Relaxed structures: MnIr4Ga3

In MnIr4Ga3, one Mn atom in 4 was replaced by Mg, Fe or Co. All runs used one cell of 32 atoms, in which the atoms and the lattice relaxed.

Mg substituting for Mn in MnIr4Ga3 (I4/mmm), 1 in 4, spin-polarized, relaxed in r2SCAN:
{"group": "I4/mmm", "cell": {"a": 6.051, "c": 24.23}, "sites": [["Ga", "4c", 0, 0.5, 0], ["Ga", "4e", 0, 0, 0.1233], ["Ga", "4e", 0, 0, 0.2501], ["Ga", "4e", 0, 0, 0.3756], ["Ga", "8g", 0, 0.5, 0.1262], ["Ir", "16m", 0.2483, 0.2483, 0.436], ["Ir", "16m", 0.2496, 0.2496, 0.1864], ["Mg", "2a", 0, 0, 0], ["Mn", "2b", 0, 0, 0.5], ["Mn", "4d", 0, 0.5, 0.25]]}

Mg substituting for Mn in MnIr4Ga3 (I4/mmm), 1 in 4, spin-polarized, relaxed in PBEsol:
{"group": "I4/mmm", "cell": {"a": 6.027, "c": 24.144}, "sites": [["Ga", "4c", 0, 0.5, 0], ["Ga", "4e", 0, 0, 0.1232], ["Ga", "4e", 0, 0, 0.2502], ["Ga", "4e", 0, 0, 0.3752], ["Ga", "8g", 0, 0.5, 0.1264], ["Ir", "16m", 0.247, 0.247, 0.4362], ["Ir", "16m", 0.2493, 0.2493, 0.187], ["Mg", "2a", 0, 0, 0], ["Mn", "2b", 0, 0, 0.5], ["Mn", "4d", 0, 0.5, 0.25]]}

Fe substituting for Mn in MnIr4Ga3 (I4/mmm), 1 in 4, spin-polarized, relaxed in r2SCAN:
{"group": "I4/mmm", "cell": {"a": 6.048, "c": 24.19}, "sites": [["Fe", "2a", 0, 0, 0], ["Ga", "4c", 0, 0.5, 0], ["Ga", "4e", 0, 0, 0.1245], ["Ga", "4e", 0, 0, 0.2499], ["Ga", "4e", 0, 0, 0.3769], ["Ga", "8g", 0, 0.5, 0.1263], ["Ir", "16m", 0.2478, 0.2478, 0.0629], ["Ir", "16m", 0.2495, 0.2495, 0.3139], ["Mn", "2b", 0, 0, 0.5], ["Mn", "4d", 0, 0.5, 0.25]]}

Fe substituting for Mn in MnIr4Ga3 (I4/mmm), 1 in 4, spin-polarized, relaxed in PBEsol:
{"group": "I4/mmm", "cell": {"a": 6.026, "c": 24.066}, "sites": [["Fe", "2a", 0, 0, 0], ["Ga", "4c", 0, 0.5, 0], ["Ga", "4e", 0, 0, 0.1243], ["Ga", "4e", 0, 0, 0.2499], ["Ga", "4e", 0, 0, 0.3768], ["Ga", "8g", 0, 0.5, 0.1264], ["Ir", "16m", 0.2486, 0.2486, 0.0626], ["Ir", "16m", 0.2496, 0.2496, 0.3132], ["Mn", "2b", 0, 0, 0.5], ["Mn", "4d", 0, 0.5, 0.25]]}

Co substituting for Mn in MnIr4Ga3 (I4/mmm), 1 in 4, spin-polarized, relaxed in r2SCAN:
{"group": "I4/mmm", "cell": {"a": 6.039, "c": 24.185}, "sites": [["Co", "2a", 0, 0, 0], ["Ga", "4c", 0, 0.5, 0], ["Ga", "4e", 0, 0, 0.1235], ["Ga", "4e", 0, 0, 0.2499], ["Ga", "4e", 0, 0, 0.3772], ["Ga", "8g", 0, 0.5, 0.1258], ["Ir", "16m", 0.2483, 0.2483, 0.063], ["Ir", "16m", 0.2497, 0.2497, 0.3139], ["Mn", "2b", 0, 0, 0.5], ["Mn", "4d", 0, 0.5, 0.25]]}

Co substituting for Mn in MnIr4Ga3 (I4/mmm), 1 in 4, spin-polarized, relaxed in PBEsol:
{"group": "I4/mmm", "cell": {"a": 6.015, "c": 24.049}, "sites": [["Co", "2a", 0, 0, 0], ["Ga", "4c", 0, 0.5, 0], ["Ga", "4e", 0, 0, 0.1236], ["Ga", "4e", 0, 0, 0.2498], ["Ga", "4e", 0, 0, 0.3773], ["Ga", "8g", 0, 0.5, 0.1259], ["Ir", "16m", 0.2482, 0.2482, 0.0624], ["Ir", "16m", 0.2496, 0.2496, 0.3133], ["Mn", "2b", 0, 0, 0.5], ["Mn", "4d", 0, 0.5, 0.25]]}
